Relaxed crystal structures

Ho5NiPb3 (P63/mcm), relaxed in r2SCAN:
{"group": "P6_3/mcm", "cell": {"a": 9.046, "c": 6.675}, "sites": [["Ho", "4d", "1/3", "2/3", 0], ["Ho", "6g", 0.2363, 0, 0.25], ["Ni", "2b", 0, 0, 0], ["Pb", "6g", 0.5997, 0, 0.25]]}

Ho5NiPb3 (P63/mcm), relaxed in PBEsol:
{"group": "P6_3/mcm", "cell": {"a": 9.002, "c": 6.536}, "sites": [["Ho", "4d", "1/3", "2/3", 0], ["Ho", "6g", 0.2383, 0, 0.25], ["Ni", "2b", 0, 0, 0], ["Pb", "6g", 0.6003, 0, 0.25]]}
